Relaxed surfaces of Zr2Ru (Fd-3m)

Miller indices refer to the conventional cell with roughly a = 12.3 Å. A slab's termination, or an adsorbate's site, needn't be the most stable one. Unless it was free, the lattice is the bulk crystal's, which may come from another functional.

A (110) slab (24 Ru and 48 Zr atoms), relaxed in r2SCAN with the first 24 atoms held:
72
Lattice="8.7713 0 0 0 12.4045 0 0 0 26.5191" pbc="T T F"
Ru 6.578 0.373 11.913
Zr 0.555 4.652 11.886
Zr 3.831 4.652 11.886
Zr 4.941 7.753 11.886
Zr 8.216 7.753 11.886
Ru 2.193 12.031 11.913
Zr 6.578 3.101 12.441
Zr 2.193 9.303 12.441
Zr 0.555 1.551 12.996
Zr 3.831 1.551 12.996
Ru 6.578 5.829 12.969
Ru 2.193 6.575 12.969
Zr 4.941 10.854 12.996
Zr 8.216 10.854 12.996
Zr 6.578 0.766 14.633
Ru 4.913 3.474 14.633
Ru 8.243 3.474 14.633
Zr 2.193 3.867 14.633
Zr 0 6.202 14.633
Zr 4.386 6.202 14.633
Zr 6.578 8.538 14.633
Ru 0.528 8.93 14.633
Ru 3.858 8.93 14.633
Zr 2.193 11.639 14.633
Zr 0.528 1.508 7.74
Zr 3.858 1.508 7.74
Ru 6.578 5.771 7.71
Ru 2.193 6.633 7.71
Zr 4.913 10.897 7.74
Zr 8.244 10.897 7.74
Zr 6.578 3.109 7.938
Zr 2.193 9.295 7.938
Zr 0.55 4.681 8.603
Zr 3.836 4.681 8.603
Zr 4.935 7.724 8.603
Zr 8.221 7.724 8.603
Ru 6.578 0.282 8.669
Ru 2.193 12.123 8.669
Ru 4.997 2.7 9.944
Ru 8.16 2.7 9.944
Ru 0.611 9.705 9.944
Ru 3.775 9.705 9.944
Zr 6.578 5.44 10.206
Zr 2.193 6.965 10.206
Zr 0 0 10.336
Zr 4.386 0 10.336
Zr 2.193 2.367 10.265
Zr 6.578 10.038 10.265
Zr 0.55 1.543 16.357
Zr 3.835 1.543 16.357
Zr 4.936 10.862 16.357
Zr 8.221 10.862 16.357
Ru 6.578 5.763 16.457
Ru 2.193 6.642 16.457
Zr 6.578 3.078 16.752
Zr 2.193 9.327 16.752
Zr 0.541 4.646 17.374
Zr 3.845 4.646 17.374
Zr 4.926 7.758 17.374
Zr 8.231 7.758 17.374
Ru 6.578 0.366 17.497
Ru 2.193 12.038 17.497
Ru 4.827 2.599 18.686
Ru 8.33 2.599 18.686
Ru 0.442 9.805 18.686
Ru 3.944 9.805 18.686
Zr 6.578 5.376 18.9
Zr 2.193 7.029 18.9
Zr 2.193 2.501 18.966
Zr 6.578 9.904 18.966
Zr 0 0 19.07
Zr 4.386 0 19.07

A (511) slab (40 Ru and 80 Zr atoms), relaxed in r2SCAN with the first 38 atoms held:
120
Lattice="8.7713 0 0 -4.3856 22.7885 0 0 0 26.5549" pbc="T T F"
Zr -2.193 14.557 11.156
Zr -0.555 7.062 11.444
Zr 4.941 7.062 11.444
Ru 2.193 11.629 11.512
Zr 2.193 2.954 11.893
Ru -2.193 17.068 12.274
Zr 0.555 21.635 12.343
Zr 3.831 21.635 12.343
Zr 2.193 14.14 12.63
Ru 0.528 4.963 12.849
Ru 3.858 4.963 12.849
Zr 6.578 9.493 12.947
Zr -0.555 12.35 12.939
Zr 4.941 12.35 12.939
Ru 2.193 16.865 12.993
Zr 2.193 7.174 13.087
Zr 0 18.568 13.087
Zr 4.386 18.568 13.087
Zr 4.941 1.998 13.234
Zr 8.216 1.998 13.234
Zr 6.578 4.856 13.227
Ru -2.193 20.272 13.181
Ru 0.528 9.386 13.324
Ru 3.858 9.386 13.324
Zr 2.193 0.208 13.544
Zr -0.555 15.502 13.831
Zr 4.941 15.502 13.831
Ru 2.193 20.069 13.899
Zr 2.193 11.394 14.28
Ru 2.193 2.72 14.662
Zr -0.555 7.286 14.73
Zr 4.941 7.286 14.73
Zr 2.193 22.58 15.017
Ru 0.528 13.403 15.236
Ru 3.858 13.403 15.236
Zr -2.193 17.933 15.334
Zr -3.831 20.791 15.327
Zr -0.555 20.791 15.327
Zr 0.351 4.729 7.727
Zr 4.035 4.729 7.727
Zr -2.193 20.181 7.84
Ru 6.578 0.432 7.964
Zr -2.193 13.056 8.195
Zr 2.193 15.264 8.218
Zr 0.598 18.227 8.276
Zr 3.787 18.227 8.276
Zr 0.25 1.629 8.375
Zr 4.136 1.629 8.375
Zr 2.193 10.894 8.384
Ru 6.578 3.469 8.517
Zr 0.394 8.137 8.479
Zr 3.992 8.137 8.479
Ru -0.495 10.913 8.495
Ru 4.881 10.913 8.495
Ru -0.465 15.287 8.694
Ru 4.85 15.287 8.694
Ru -2.193 22.491 8.683
Zr 6.578 6.149 8.927
Ru 2.193 3.426 8.977
Zr 0.539 21.427 8.999
Zr 3.846 21.427 8.999
Zr -2.193 17.17 9.349
Ru 6.578 8.673 9.757
Zr 0.517 13.131 9.897
Zr 3.869 13.131 9.897
Zr 2.193 5.789 10.158
Ru -0.497 19.03 10.327
Ru 4.883 19.03 10.327
Zr 6.578 1.038 10.449
Ru 2.193 8.372 10.387
Zr -0.564 3.88 10.562
Zr 4.95 3.88 10.562
Ru -2.193 11.893 10.698
Zr 0.063 10.126 10.781
Zr 4.323 10.126 10.781
Zr 0.552 16.319 10.846
Zr 3.834 16.319 10.846
Zr -2.193 21.21 10.837
Ru 0.626 0.815 10.94
Ru 3.76 0.815 10.94
Zr 2.193 19.226 10.874
Zr 2.193 15.827 15.322
Ru 6.578 2.569 15.442
Zr 0.107 4.241 15.36
Zr 4.278 4.241 15.36
Zr -0.573 10.445 15.636
Zr 4.958 10.445 15.636
Ru 2.193 6.048 15.685
Zr -2.193 13.276 15.719
Ru 0.533 18.069 15.843
Ru 3.853 18.069 15.843
Zr 2.193 8.607 15.986
Zr 0.534 1.185 16.261
Zr 3.852 1.185 16.261
Ru 6.578 5.537 16.452
Zr 2.193 19.954 16.824
Ru 2.193 10.925 17.244
Zr -0.539 15.675 17.171
Zr 4.924 15.675 17.171
Zr 6.578 8.089 17.319
Ru 2.193 14.535 17.445
Ru 0.478 21.854 17.456
Ru 3.907 21.854 17.456
Ru -0.544 3.458 17.726
Ru 4.93 3.458 17.726
Zr 0.521 6.266 17.684
Zr 3.864 6.266 17.684
Ru 6.578 10.827 17.688
Zr 2.193 3.439 17.85
Zr 0.213 12.675 17.855
Zr 4.173 12.675 17.855
Zr -0.58 18.862 17.897
Zr 4.966 18.862 17.897
Zr -2.193 21.829 17.94
Zr 6.578 1.27 18
Ru -2.193 13.904 18.231
Zr 2.193 16.886 18.287
Zr 0.365 9.565 18.486
Zr 4.021 9.565 18.486
Zr 6.578 5.013 18.935

A (311) slab (24 Ru and 48 Zr atoms), relaxed in r2SCAN with the first 26 atoms held:
72
Lattice="8.7713 0 0 -4.3856 14.5455 0 0 0 25.9778" pbc="T T F"
Zr 2.193 11.574 10.998
Zr -2.193 13.884 11.24
Zr 6.578 1.649 11.483
Ru 0.528 1.481 11.838
Ru 3.858 1.481 11.838
Zr -0.555 4.469 11.944
Zr 4.941 4.469 11.944
Zr 2.193 6.285 11.933
Ru -2.193 9.232 12.063
Ru 2.193 8.913 12.738
Zr 0.555 13.725 12.879
Zr 3.831 13.725 12.879
Zr 2.193 3.306 13.11
Zr 0 10.579 13.11
Zr 4.386 10.579 13.11
Zr -0.555 7.432 13.341
Zr 4.941 7.432 13.341
Ru -2.193 12.244 13.482
Ru 2.193 11.925 14.158
Zr 2.193 0.326 14.288
Zr -0.555 2.143 14.276
Zr 4.941 2.143 14.276
Ru 0.528 5.13 14.383
Ru 3.858 5.13 14.383
Zr 6.578 4.963 14.738
Zr 2.193 7.273 14.98
Zr 6.578 5.908 7.612
Zr 2.193 8.27 7.857
Zr -2.193 13.132 8.22
Ru -0.548 7.955 8.326
Ru 4.934 7.955 8.326
Zr 0.572 11.115 8.341
Zr 3.814 11.115 8.341
Ru 6.578 1.426 8.78
Zr 0.567 5.841 9.231
Zr 3.819 5.841 9.231
Zr 0.102 2.66 9.262
Zr 4.284 2.66 9.262
Zr -2.193 9.885 9.262
Ru 2.193 0.853 9.353
Ru 6.578 4.309 9.62
Zr 0.535 14.12 9.571
Zr 3.851 14.12 9.571
Ru 2.193 3.929 10.498
Zr 6.578 6.934 10.521
Ru -0.551 11.613 10.479
Ru 4.937 11.613 10.479
Zr 0.547 8.763 10.568
Zr 3.839 8.763 10.568
Zr -2.193 9.548 15.173
Zr -0.558 12.416 15.648
Zr 4.944 12.416 15.648
Ru 0.535 9.516 15.693
Ru 3.851 9.516 15.693
Ru 2.193 2.531 15.806
Zr 2.193 14.245 15.781
Ru 6.578 2.295 16.385
Zr -0.544 7.05 16.668
Zr 4.93 7.05 16.668
Zr 0.14 3.992 16.852
Zr 4.246 3.992 16.852
Ru 2.193 5.836 16.931
Zr 2.193 11.256 16.869
Zr 0.525 0.787 17.024
Zr 3.86 0.787 17.024
Ru 6.578 5.192 17.434
Zr -0.563 10.103 17.842
Zr 4.949 10.103 17.842
Ru 0.442 13.006 17.924
Ru 3.944 13.006 17.924
Zr 2.193 8.113 17.993
Zr -2.193 12.919 18.318

A (111) slab (16 Ru and 32 Zr atoms), relaxed in r2SCAN with the first 20 atoms held:
48
Lattice="8.7713 0 0 -4.3856 7.5962 0 0 0 28.1795" pbc="T T F"
Zr -0.555 2.212 11.523
Zr 4.941 2.212 11.523
Zr 2.193 6.971 11.523
Ru 2.193 1.876 13.087
Ru 0.528 4.759 13.087
Ru 3.858 4.759 13.087
Zr -2.193 4.439 13.313
Zr -3.831 7.276 13.313
Zr -0.555 7.276 13.313
Ru 6.578 1.266 13.518
Zr 0 2.532 14.662
Zr 4.386 2.532 14.662
Zr 2.193 6.33 14.662
Ru 2.193 3.798 15.806
Zr 2.193 0.625 16.01
Zr -0.555 5.385 16.01
Zr 4.941 5.385 16.01
Ru 4.913 0.305 16.237
Ru 8.243 0.305 16.237
Ru 6.578 3.189 16.237
Zr 2.193 1.383 7.64
Zr 0.101 5.006 7.64
Zr 4.284 5.006 7.64
Ru -2.193 6.33 8.619
Zr 4.931 0.315 8.864
Zr 8.226 0.315 8.864
Zr 6.578 3.169 8.864
Ru 0.442 2.787 9.094
Ru 3.944 2.787 9.094
Ru 2.193 5.82 9.094
Zr 2.193 0.616 10.634
Zr -0.563 5.389 10.634
Zr 4.949 5.389 10.634
Zr 2.193 3.798 10.931
Zr 0.563 2.857 17.847
Zr 3.822 2.857 17.847
Zr 2.193 5.679 17.847
Zr 6.578 1.266 18.252
Zr -2.193 4.417 18.824
Zr -3.85 7.287 18.824
Zr -0.536 7.287 18.824
Ru -0.482 2.254 20.066
Ru 4.867 2.254 20.066
Ru 2.193 6.886 20.066
Zr 2.193 1.877 20.485
Zr 0.529 4.759 20.485
Zr 3.857 4.759 20.485
Ru -2.193 6.33 20.535

A (331) slab (32 Ru and 64 Zr atoms), relaxed in r2SCAN with the first 39 atoms held:
96
Lattice="8.7713 0 0 4.3856 19.1166 0 0 0 26.3195" pbc="T T F"
Zr 2.193 1.267 11.345
Ru 4.913 1.649 11.255
Ru 8.243 1.649 11.255
Zr 3.831 13.207 11.354
Zr 9.326 13.207 11.354
Zr 4.941 6.916 11.696
Zr 8.216 6.916 11.696
Zr 2.193 8.552 11.881
Zr 4.386 18.11 11.881
Zr 8.771 18.11 11.881
Zr 4.941 10.189 12.065
Zr 8.216 10.189 12.065
Zr 3.831 3.897 12.408
Zr 9.326 3.897 12.408
Zr 10.964 15.837 12.417
Ru 4.913 15.455 12.507
Ru 8.243 15.455 12.507
Ru 2.193 6.018 13.02
Zr 6.578 12.819 13.128
Ru 6.578 5.292 13.192
Zr 6.578 2.515 13.304
Ru 10.964 18.856 13.416
Zr 10.964 11.328 13.479
Ru 6.578 18.129 13.587
Ru 3.858 8.692 14.101
Ru 9.299 8.692 14.101
Zr 0.555 1.133 14.2
Zr 3.831 1.133 14.2
Zr 6.578 8.31 14.191
Zr 3.831 13.959 14.542
Zr 9.326 13.959 14.542
Zr 4.386 6.037 14.727
Zr 8.771 6.037 14.727
Zr 6.578 15.595 14.727
Zr 9.326 17.232 14.911
Zr 12.602 17.232 14.911
Zr 2.193 3.764 15.262
Zr 4.941 10.94 15.253
Zr 8.216 10.94 15.253
Zr 2.193 7.904 7.802
Ru 2.193 5.12 7.92
Zr 6.578 15.844 7.878
Ru 6.578 4.036 8.141
Ru 10.964 10.515 8.446
Zr 4.892 6.124 8.523
Zr 8.265 6.124 8.523
Zr 10.964 13.154 8.479
Zr 4.658 11.074 8.845
Zr 8.499 11.074 8.845
Ru 4.93 13.73 8.853
Ru 8.227 13.73 8.853
Zr 4.857 18.971 8.944
Zr 8.3 18.971 8.944
Zr 6.578 1.481 9.215
Zr 3.827 3.189 9.215
Zr 9.33 3.189 9.215
Zr 3.791 15.93 9.56
Zr 9.366 15.93 9.56
Ru 3.92 8.416 9.718
Ru 9.237 8.416 9.718
Zr 6.578 8.662 9.656
Ru 6.578 17.477 9.962
Ru 10.964 18.131 10.238
Zr 2.193 5.795 10.273
Zr 6.578 4.316 10.615
Ru 6.578 11.822 10.568
Zr 6.578 14.739 10.659
Ru 10.964 11.072 10.896
Ru 4.986 3.344 15.568
Ru 8.171 3.344 15.568
Ru 6.578 13.093 15.816
Zr 6.578 0.696 16.003
Zr 2.193 9.545 16.033
Ru 6.578 5.876 16.338
Ru 10.964 12.561 16.275
Zr 6.578 18.3 16.397
Ru 2.193 6.704 16.582
Ru 4.987 15.874 16.834
Ru 8.17 15.874 16.834
Zr 10.964 15.281 16.933
Zr 4.962 8.167 17.005
Zr 8.195 8.167 17.005
Zr 0.472 1.85 17.328
Zr 3.914 1.85 17.328
Zr 4.585 13.161 17.565
Zr 8.572 13.161 17.565
Zr 6.578 3.493 17.674
Zr 3.901 5.159 17.659
Zr 9.256 5.159 17.659
Ru 3.964 10.511 17.752
Ru 9.193 10.511 17.752
Zr 9.351 17.852 18.034
Zr 12.577 17.852 18.034
Zr 6.578 10.62 18.081
Ru 6.578 0.795 18.496
Zr 2.193 8.143 18.666

A (211) slab (40 Ru and 80 Zr atoms), relaxed in r2SCAN with the first 46 atoms held:
120
Lattice="8.7713 0 0 0 21.4852 0 0 0 27.6603" pbc="T T F"
Zr 0.555 6.72 11.619
Zr 3.831 6.72 11.619
Zr 0.555 12.091 11.619
Zr 3.831 12.091 11.619
Ru 0.528 19.479 11.603
Ru 3.858 19.479 11.603
Zr 6.578 13.881 11.923
Zr 6.578 19.253 11.923
Ru 6.578 5.156 11.955
Zr 2.193 0 12.564
Ru 2.193 4.725 12.564
Zr 6.578 10.743 12.564
Ru 2.193 16.76 12.564
Zr 6.578 2.232 13.205
Zr 6.578 7.604 13.205
Ru 6.578 16.329 13.174
Ru 0.528 2.006 13.525
Ru 3.858 2.006 13.525
Zr 0.555 9.394 13.51
Zr 3.831 9.394 13.51
Zr 0.555 14.765 13.51
Zr 3.831 14.765 13.51
Zr 0 17.904 13.83
Zr 4.386 17.904 13.83
Ru 4.913 12.318 14.135
Ru 8.243 12.318 14.135
Zr 4.941 4.929 14.151
Zr 8.216 4.929 14.151
Zr 4.941 21.043 14.151
Zr 8.216 21.043 14.151
Zr 2.193 6.72 14.455
Zr 2.193 12.091 14.455
Ru 2.193 19.479 14.487
Zr 2.193 3.581 15.096
Ru 6.578 9.599 15.096
Zr 6.578 14.323 15.096
Ru 6.578 19.048 15.096
Zr 2.193 0.442 15.737
Ru 2.193 9.168 15.706
Zr 2.193 16.556 15.737
Zr 4.941 2.232 16.042
Zr 8.216 2.232 16.042
Zr 4.941 7.604 16.042
Zr 8.216 7.604 16.042
Ru 4.913 16.329 16.057
Ru 8.243 16.329 16.057
Zr 6.578 4.08 7.757
Ru 2.193 9.5 7.93
Zr 6.578 0.793 8.34
Zr 6.578 16.498 8.261
Zr 0.459 7.666 8.442
Zr 3.927 7.666 8.442
Zr 0.489 2.406 8.487
Zr 3.897 2.406 8.487
Ru 6.578 9.033 8.619
Zr 4.549 10.717 8.668
Zr 8.608 10.717 8.668
Ru 0.425 16.385 8.671
Ru 3.96 16.385 8.671
Zr 4.937 13.902 9.166
Zr 8.22 13.902 9.166
Zr 4.969 19.183 9.179
Zr 8.188 19.183 9.179
Ru 4.761 5.032 9.315
Ru 8.395 5.032 9.315
Zr 2.193 5.035 9.367
Zr 2.193 21.022 9.382
Ru 2.193 12.27 9.517
Ru 6.578 2.703 9.939
Zr 6.578 6.937 9.988
Ru 6.578 11.859 10.114
Zr 2.193 17.914 10.112
Ru 2.193 1.844 10.36
Zr 2.193 14.755 10.543
Zr 2.193 9.473 10.55
Zr 4.901 0.428 10.946
Zr 8.256 0.428 10.946
Ru 5.046 9.208 10.949
Ru 8.111 9.208 10.949
Zr 4.946 16.527 11.004
Zr 8.211 16.527 11.004
Zr 0.134 3.506 11.378
Zr 4.251 3.506 11.378
Zr 4.533 10.799 16.285
Zr 8.623 10.799 16.285
Ru 0.635 5.064 16.725
Ru 3.751 5.064 16.725
Zr 0.502 13.877 16.711
Zr 3.884 13.877 16.711
Zr 0.556 19.26 16.661
Zr 3.83 19.26 16.661
Zr 6.578 21.031 17.026
Zr 6.578 4.881 17.093
Ru 2.193 2.57 17.526
Ru 6.578 12.329 17.534
Zr 2.193 7.293 17.616
Zr 6.578 17.86 17.592
Ru 2.193 11.816 17.825
Ru 0.472 9.242 18.24
Ru 3.914 9.242 18.24
Zr 6.578 9.29 18.246
Zr 6.578 14.681 18.297
Ru 6.578 2.061 18.369
Zr 0.57 0.416 18.469
Zr 3.815 0.416 18.469
Zr 0.602 16.589 18.451
Zr 3.784 16.589 18.451
Zr 0.119 3.544 19.037
Zr 4.267 3.544 19.037
Ru 4.975 19.672 18.951
Ru 8.182 19.672 18.951
Ru 2.193 5.264 19.053
Zr 4.84 6.661 19.188
Zr 8.317 6.661 19.188
Zr 4.592 11.735 19.184
Zr 8.565 11.735 19.184
Zr 2.193 13.905 19.269
Zr 2.193 19.341 19.452
Ru 6.578 4.829 19.712
Zr 6.578 0.126 20.058

A (531) slab (40 Ru and 80 Zr atoms), relaxed in r2SCAN with the first 47 atoms held:
120
Lattice="15.1923 0 0 -2.5321 14.9798 0 0 0 25.9884" pbc="T T F"
Zr 12.019 6.209 11.096
Ru 12.66 1.165 11.189
Zr 6.33 3.638 11.232
Zr 13.926 3.638 11.232
Zr 12.66 11.128 11.232
Ru 0 6.111 11.276
Zr 0.641 1.067 11.368
Ru 5.674 0.959 11.567
Zr 9.487 10.917 11.621
Zr 3.478 12.778 11.627
Ru 4.103 7.779 11.693
Zr 9.183 7.647 11.879
Zr 3.478 2.506 12.151
Ru 11.699 8.706 12.198
Zr 11.074 13.753 12.158
Zr 2.532 5.564 12.281
Ru 8.557 2.421 12.363
Zr 1.586 8.622 12.41
Zr 6.651 12.355 12.404
Zr 11.074 3.481 12.682
Zr 10.769 0.211 12.941
Ru 0.961 3.349 12.868
Zr -0.946 13.33 12.934
Ru -0.609 10.169 12.994
Zr 4.423 10.061 13.193
Zr 7.596 0 13.329
Ru 5.064 5.017 13.286
Zr -1.266 7.49 13.329
Zr 6.33 7.49 13.329
Ru 7.596 9.963 13.373
Zr 8.237 4.919 13.465
Zr 13.606 1.65 13.724
Ru 13.27 4.811 13.664
Zr 1.891 14.768 13.717
Ru 11.699 11.631 13.79
Zr 1.586 11.499 13.976
Zr 11.074 6.358 14.248
Zr 6.01 2.625 14.255
Ru 4.103 12.558 14.295
Zr 10.128 9.416 14.377
Zr 1.586 1.227 14.5
Ru 0.961 6.273 14.46
Zr 9.183 12.474 14.507
Zr 3.478 7.333 14.779
Zr 9.183 2.202 15.031
Zr 3.173 4.063 15.038
Ru 8.557 7.201 14.965
Ru 4.005 0.07 7.933
Zr 0.868 9.727 8.141
Zr -0.031 12.879 8.147
Zr 1.683 1.038 8.344
Zr 6.784 4.584 8.322
Ru 6.342 9.593 8.352
Zr 8.535 10.707 8.598
Zr 14.186 5.668 8.946
Zr 8.158 7.477 8.895
Ru -1.264 10.673 8.924
Zr 4.451 2.429 9.031
Ru 14.754 2.36 9.114
Zr 4.959 7.176 9.123
Ru 2.514 12.4 9.222
Zr 11.417 14.775 9.161
Zr 3.938 14.942 9.186
Zr 5.684 12.152 9.323
Ru 7.628 2.54 9.468
Zr 1.839 7.044 9.626
Zr 11.141 8.904 9.617
Ru 10.758 12.133 9.719
Zr 1.619 3.812 9.779
Ru 11.727 3.872 9.962
Zr 3.427 9.93 10.041
Zr 10.156 1.676 10.078
Zr 8.534 13.53 10.139
Zr 9.248 4.713 10.232
Ru -1.646 13.54 10.214
Ru 4.143 4.867 10.268
Zr -0.956 8.506 10.361
Zr 1.021 14.613 10.532
Ru 6.813 6.429 10.755
Zr 6.597 9.458 10.844
Zr 0.641 11.373 10.841
Ru 6.048 14.43 10.754
Zr -1.362 11.292 15.206
Ru 6.885 14.06 15.238
Zr -0.008 3.879 15.352
Zr 6.479 11.05 15.359
Zr 12.003 13.935 15.382
Zr 0.68 8.794 15.587
Ru 12.698 8.764 15.641
Ru 0.067 13.907 15.62
Ru 6.582 0.392 15.803
Zr 11.986 3.659 15.802
Zr 6.023 5.55 15.807
Ru 5.544 8.501 15.808
Zr 11.618 0.395 16.073
Ru 14.409 1.453 16.151
Zr 13.619 6.52 16.299
Zr 3.454 10.315 16.407
Zr 4.113 1.413 16.515
Zr 9.184 5.13 16.57
Ru 0.845 11.204 16.625
Ru 8.784 10.398 16.723
Zr 2.463 13.283 16.704
Ru 1.953 2.84 16.947
Zr 11.171 11.292 16.944
Zr 1.624 6.062 17.002
Ru 5.093 12.55 16.996
Zr 10.754 8.081 17.098
Zr 7.006 2.91 17.307
Zr 7.609 7.994 17.289
Ru -1.758 12.503 17.367
Zr 8.563 0.095 17.496
Zr 1.257 0.187 17.515
Ru 9.663 2.608 17.46
Zr 8.086 12.666 17.49
Zr -1.337 9.682 17.803
Zr 4.457 7.522 17.852
Zr 4.131 4.308 18.071
Ru 6.338 5.421 18.293
Zr 5.884 10.607 18.342

A (531) slab (40 Ru and 80 Zr atoms), relaxed in r2SCAN with the first 47 atoms held:
120
Lattice="15.1923 0 0 -2.5321 14.9798 0 0 0 25.9884" pbc="T T F"
Zr 12.019 6.209 11.096
Ru 12.66 1.165 11.189
Zr 6.33 3.638 11.232
Zr 13.926 3.638 11.232
Zr 12.66 11.128 11.232
Ru 0 6.111 11.276
Zr 0.641 1.067 11.368
Ru 5.674 0.959 11.567
Zr 9.487 10.917 11.621
Zr 3.478 12.778 11.627
Ru 4.103 7.779 11.693
Zr 9.183 7.647 11.879
Zr 3.478 2.506 12.151
Ru 11.699 8.706 12.198
Zr 11.074 13.753 12.158
Zr 2.532 5.564 12.281
Ru 8.557 2.421 12.363
Zr 1.586 8.622 12.41
Zr 6.651 12.355 12.404
Zr 11.074 3.481 12.682
Zr 10.769 0.211 12.941
Ru 0.961 3.349 12.868
Zr -0.946 13.33 12.934
Ru -0.609 10.169 12.994
Zr 4.423 10.061 13.193
Zr 7.596 0 13.329
Ru 5.064 5.017 13.286
Zr -1.266 7.49 13.329
Zr 6.33 7.49 13.329
Ru 7.596 9.963 13.373
Zr 8.237 4.919 13.465
Zr 13.606 1.65 13.724
Ru 13.27 4.811 13.664
Zr 1.891 14.768 13.717
Ru 11.699 11.631 13.79
Zr 1.586 11.499 13.976
Zr 11.074 6.358 14.248
Zr 6.01 2.625 14.255
Ru 4.103 12.558 14.295
Zr 10.128 9.416 14.377
Zr 1.586 1.227 14.5
Ru 0.961 6.273 14.46
Zr 9.183 12.474 14.507
Zr 3.478 7.333 14.779
Zr 9.183 2.202 15.031
Zr 3.173 4.063 15.038
Ru 8.557 7.201 14.965
Ru 4.07 0.029 7.914
Zr 0.541 12.645 8.001
Zr 6.764 4.577 8.329
Ru 6.346 9.561 8.336
Zr 1.656 0.815 8.385
Zr 8.524 10.698 8.601
Zr 8.154 7.467 8.893
Zr 4.422 2.411 9.042
Zr 14.172 5.642 8.967
Ru 14.76 2.308 9.117
Ru -1.408 11.064 9.063
Zr 6.498 -0.001 9.176
Zr 4.934 7.159 9.151
Ru 2.821 12.539 9.174
Zr 11.401 14.733 9.191
Zr 5.642 12.119 9.292
Ru 7.653 2.542 9.485
Zr 1.795 7.015 9.623
Zr 11.153 8.937 9.621
Ru 10.74 12.065 9.68
Zr 1.601 3.774 9.754
Ru 11.729 3.878 9.965
Zr 3.395 9.891 10.047
Ru -1.549 13.58 10.049
Zr 10.173 1.673 10.07
Zr 8.515 13.518 10.137
Zr 9.24 4.706 10.236
Zr -0.917 8.594 10.25
Ru 4.116 4.831 10.259
Zr 1.019 14.571 10.535
Ru 6.801 6.415 10.755
Zr 6.575 9.434 10.832
Zr 0.587 11.328 10.779
Ru 6.089 14.429 10.802
Zr -1.372 11.288 15.275
Zr 6.318 11.263 15.283
Zr 12.033 13.933 15.26
Ru 6.922 14.048 15.348
Zr -0.019 3.871 15.367
Ru 0.005 13.766 15.501
Zr 0.663 8.788 15.569
Ru 12.667 8.763 15.608
Ru 6.589 0.377 15.811
Zr 12.017 3.649 15.813
Zr 6.052 5.558 15.803
Ru 5.792 8.541 15.869
Zr 11.611 0.382 16.092
Ru 14.379 1.356 16.261
Zr 13.637 6.505 16.303
Ru 8.509 10.234 16.367
Zr 3.387 10.313 16.424
Zr 4.156 1.456 16.504
Zr 9.214 5.104 16.552
Ru 0.82 11.148 16.67
Zr 2.407 13.303 16.7
Ru 1.943 2.803 16.893
Zr 10.994 11.188 16.918
Zr 1.622 6.082 16.991
Zr 10.803 7.95 17.083
Ru 5.035 12.541 17.068
Zr 7.028 2.904 17.318
Zr 1.386 0.131 17.469
Zr 8.568 0.095 17.542
Ru 9.684 2.605 17.463
Zr 7.687 7.862 17.471
Zr 8.113 12.586 17.505
Ru 13.05 12.65 17.486
Zr 4.484 7.556 17.783
Zr -1.392 9.543 17.789
Zr 4.155 4.327 18.071
Zr 11.077 14.095 18.172
Ru 6.333 5.412 18.304
Zr 5.841 10.512 18.279
